Relaxed structures: amorphous SiO2/HfO2 with an oxide layer of 75% Ho and 25% B

Each slab has the added oxide between SiO2 below and HfO2 above. Learned potentials melted, quenched and relaxed it. DFT then relaxed only its middle, for up to 12 steps.

A slab (B2Hf24Ho6O108Si24), relaxed in r2SCAN:
164
Lattice="10.5 0 0 0 10.5 0 0 0 29" pbc="T T F"
O 4.651 5.591 5.234
O 7.371 4.934 5.262
O 6.246 7.569 5.449
O 1.428 1.684 5.509
O 9.384 2.866 5.504
O 2.756 3.813 5.47
O 9.777 0.232 5.773
Si 6.162 5.963 5.751
O 4.251 1.66 5.936
Si 10.389 1.69 6.077
O 6.855 2.518 6.114
Si 8.045 3.649 6.09
Si 3.29 5.213 6.053
O 2.093 6.323 6.065
O 6.211 10.37 6.075
Si 2.782 2.344 6.158
O 8.3 8.687 6.222
O 0.492 8.458 6.412
Si 6.706 8.83 6.394
Si 5.757 1.38 6.549
Si 9.676 9.382 6.657
Si 1.117 7.121 7.103
O 6.214 5.723 7.356
O 8.59 4.231 7.53
O 3.717 4.89 7.583
O 10.267 6.33 7.589
O 10.495 1.789 7.709
O 2.528 2.356 7.777
O 6.161 8.542 7.891
O 5.701 1.542 8.162
O 9.468 9.701 8.228
O 0.676 4.146 8.394
Si 9.78 4.975 8.355
Si 5.046 5.304 8.388
O 2.06 7.514 8.375
Si 1.121 2.605 8.551
O 4.527 6.841 9.036
Si 5.217 8.441 9.132
O 4.043 9.473 9.117
O 5.236 4.272 9.542
O 7.552 0.368 9.604
Si 6.534 1.655 9.608
Si 2.881 6.928 9.628
Si 8.957 10.05 9.709
O 8.98 5.168 9.753
O 7.604 2.861 9.916
O 1.319 2.343 10.135
O 2.474 5.472 10.224
O 10.188 0.304 10.433
O 5.963 8.52 10.561
O 8.588 8.7 10.556
O 5.27 1.57 10.666
Ho 3.835 3.321 10.803
Si 8.318 4.067 10.803
O 3.023 7.807 10.96
Ho 4.009 10.095 11.171
Si 0.775 1.181 11.264
O 2.218 0.563 11.583
Si 7.307 8.605 11.556
O 9.563 3.782 11.763
O 7.115 4.538 11.821
O 4.031 4.81 12.247
Hf 2.367 6.198 12.258
O 7.164 9.946 12.472
O 0.04 1.672 12.596
O 7.134 7.474 12.683
O 1.092 7.6 12.797
O 4.39 9.272 13.115
O 1.19 4.847 13.331
Si 7.273 4.18 13.41
O 7.917 2.698 13.648
O 3.73 2.933 13.632
Hf 10.153 3.445 13.687
Ho 8.616 0.541 13.915
Si 4.207 4.55 13.949
O 3.397 6.165 14.036
O 9.871 9.281 14.026
O 8.515 5.027 14.087
Si 0.717 8.458 14.114
Hf 6.245 8.711 14.138
O 5.857 4.512 14.171
B 3.038 1.972 14.316
O 2.055 9.265 14.545
Si 3.609 9.687 14.525
O 3.667 0.811 14.614
O 1.72 2.237 14.634
O 10.007 1.825 15.126
O 7.055 10.205 15.095
Hf 1.723 5.592 15.286
O 0.507 7.245 15.258
B 0.815 1.519 15.493
Ho 8.912 6.556 15.495
O 4.646 8.913 15.48
O 3.425 4.363 15.596
O 0.139 4.427 15.68
O 7.148 7.71 15.671
O 1.23 0.789 16.505
Hf 6.765 9.369 17.08
O 5.606 0.472 17.289
O 8.768 5.375 17.395
O 1.8 5.757 17.361
O 8.505 10.184 17.413
O 5.231 5.614 17.5
Hf 3.543 4.378 17.719
Hf 0.18 4.072 17.776
Ho 6.846 4.12 17.787
O 2.186 8.705 17.941
O 4.988 8.543 18.031
O 1.95 3.161 18.091
O 4.864 3.031 18.178
O 9.936 2.37 18.258
O 7.237 7.711 18.548
Ho 1.5 1.007 18.584
Si 3.58 9.031 18.645
O 7.268 2.361 18.848
O 10.373 7.696 18.921
Hf 8.728 0.847 18.965
Hf 5.525 1.296 18.995
Hf 8.787 6.611 19.117
Hf 5.366 6.796 19.099
Hf 1.695 6.976 19.093
O 3.585 0.054 19.287
O 0.024 5.171 19.472
O 6.963 5.324 19.545
O 3.467 5.391 19.457
O 10.438 0.006 19.586
O 6.938 10.392 19.581
O 3.526 7.87 19.8
O 1.737 1.186 21.181
O 5.231 1.184 21.175
O 8.74 1.187 21.173
O 1.737 6.434 21.178
O 5.235 6.435 21.178
O 8.738 6.438 21.175
O 1.735 3.913 21.371
O 5.232 3.914 21.367
O 8.734 3.916 21.368
O 1.738 9.161 21.369
O 5.234 9.164 21.373
O 8.737 9.167 21.369
Hf 3.484 5.033 21.663
Hf 6.984 5.033 21.661
Hf 10.484 5.032 21.661
Hf 3.485 10.282 21.667
Hf 6.985 10.281 21.66
Hf 10.488 10.284 21.662
Hf 1.735 2.448 22.763
Hf 5.233 2.447 22.756
Hf 8.735 2.446 22.756
Hf 1.735 7.697 22.761
Hf 5.235 7.696 22.762
Hf 8.736 7.699 22.758
O 3.486 1.159 23.135
O 6.986 1.157 23.126
O 10.485 1.158 23.133
O 3.485 6.408 23.133
O 6.987 6.408 23.13
O 10.486 6.409 23.129
O 3.485 3.6 23.189
O 6.982 3.597 23.182
O 10.482 3.599 23.186
O 3.484 8.849 23.193
O 6.985 8.849 23.186
O 10.486 8.851 23.187

A slab (B2Hf24Ho6O108Si24), relaxed in r2SCAN:
164
Lattice="10.5 0 0 0 10.5 0 0 0 29" pbc="T T F"
O 0.847 8.879 5.144
O 0.932 1.259 5.36
O 0.265 6.257 5.471
O 2.784 7.264 5.487
Si 1.23 7.497 5.915
Si 0.783 10.255 5.995
O 1.045 3.868 6.065
O 8.918 4.305 6.133
O 5.348 8.243 6.097
O 4.71 5.647 6.224
Si 4.135 7.156 6.343
Si 10.377 4.962 6.378
Si 1.398 2.364 6.489
O 9.794 10.191 6.592
O 8.168 1.87 6.715
O 2.973 2.084 6.79
O 4.761 0.127 6.881
O 6.418 3.913 6.911
O 2.071 10.156 7.014
Si 7.937 3.423 7.088
O 7.31 9.97 7.096
Si 5.804 9.42 7.165
Si 8.584 0.428 7.339
Si 3.33 0.616 7.42
Si 5.347 4.935 7.54
O 1.03 7.616 7.544
O 0.608 2.029 7.87
O 10.328 5.417 7.94
O 3.703 7.353 7.902
O 4.253 4.157 8.449
O 5.888 6.121 8.562
O 8.192 3.64 8.662
Si 0.256 6.779 8.709
O 5.713 8.797 8.668
O 9.165 0.664 8.861
O 3.46 0.611 9.027
Si 4.938 7.411 8.959
Si 0.951 2.471 9.446
O 9.606 7.706 9.386
O 2.01 3.691 9.463
Si 8.696 2.237 9.579
Si 3.581 3.813 9.867
O 1.267 6.344 9.89
O 10.068 2.861 10.131
O 4.382 7.48 10.447
Si 3.171 1.042 10.545
O 1.553 1.36 10.467
O 3.996 2.454 10.651
O 7.754 1.924 10.866
Si 9.703 8.324 10.899
O 3.925 4.948 10.966
O 0.317 9.402 11.18
Si 1.023 6.141 11.467
O 8.225 8.7 11.47
Si 3.937 6.441 11.573
O 3.279 0.059 11.788
O 10.133 6.971 11.817
O 0.634 4.722 12.093
O 2.428 6.65 12.13
Si 8.003 2.367 12.444
O 8.064 3.956 12.529
Ho 1.395 10.316 12.734
O 4.93 6.687 12.794
O 9.4 1.656 12.967
Si 8.009 8.699 13.075
Ho 9.319 5.357 13.374
O 6.84 1.797 13.471
O 7.475 7.174 13.511
O 6.852 9.712 13.546
O 1.456 2.013 13.608
Ho 1.917 4.351 13.89
O 9.38 8.921 13.869
Si 5.937 6.797 14.041
Si 10.415 2.115 14.2
O 4.14 4.006 14.18
O 1.996 8.564 14.203
O 0.895 6.329 14.272
Si 6.483 0.535 14.43
O 10.189 3.699 14.507
O 6.216 5.288 14.555
B 5.296 4.308 14.821
B 1.152 7.574 14.758
O 4.918 0.486 14.865
O 5.38 7.749 15.188
O 10.252 0.97 15.336
Ho 3.729 9.185 15.56
Ho 3.704 2.246 15.739
O 7.301 0.453 15.873
O 5.601 3.566 15.944
O 2.057 3.805 15.942
Ho 9.368 9.63 15.876
O 2.476 0.452 15.975
O 0.594 7.905 15.992
O 7.94 8.909 17.527
O 2.712 8.951 17.542
O 2.543 5.881 17.638
Hf 1.535 0.532 17.702
O 5.244 1.928 17.69
O 2.731 2.285 17.741
O 5.349 9.212 17.718
O 0.241 2.196 17.834
Hf 1.439 4.025 17.77
Hf 6.329 3.977 17.802
O 0.057 5.679 17.761
O 5.244 5.824 17.784
O 0.064 9.504 17.788
Hf 6.563 0.379 17.869
Hf 1.305 7.442 17.919
O 7.709 5.525 18.013
O 7.802 2.726 18.208
Hf 6.598 7.385 18.165
O 8.041 0.396 19.209
Hf 3.818 5.772 19.247
O 2.776 0.38 19.334
Hf 3.969 2.149 19.307
Hf 9.377 2.099 19.278
Hf 9.284 5.799 19.267
Hf 3.916 9.171 19.269
Hf 9.206 9.226 19.285
O 2.744 4.028 19.427
O 5.342 3.873 19.622
O 0.039 7.486 19.631
O 2.735 7.493 19.577
O 8.009 7.485 19.6
O 5.313 0.415 19.741
O 10.203 3.975 19.739
O 5.31 7.501 19.739
O 0 0.43 19.825
O 4.112 2.209 21.405
O 9.36 2.207 21.402
O 4.107 5.701 21.407
O 9.357 5.701 21.409
O 4.111 9.2 21.409
O 9.359 9.198 21.407
O 1.385 2.204 21.602
O 6.636 2.202 21.597
O 1.383 5.702 21.611
O 6.634 5.701 21.605
O 1.385 9.2 21.605
O 6.635 9.201 21.602
Hf 0.273 0.452 21.889
Hf 5.523 0.452 21.891
Hf 0.27 3.952 21.894
Hf 5.519 3.951 21.89
Hf 5.52 7.449 21.892
Hf 0.27 7.452 21.898
Hf 2.857 2.203 22.989
Hf 8.107 2.203 22.986
Hf 2.856 5.7 22.994
Hf 8.105 5.7 22.992
Hf 2.856 9.2 22.993
Hf 8.105 9.2 22.99
O 1.71 0.453 23.416
O 4.15 0.454 23.361
O 6.96 0.454 23.415
O 9.399 0.454 23.356
O 1.707 3.95 23.421
O 4.148 3.951 23.364
O 6.958 3.95 23.415
O 9.399 3.951 23.366
O 1.707 7.454 23.425
O 4.147 7.451 23.362
O 6.957 7.452 23.418
O 9.397 7.452 23.367
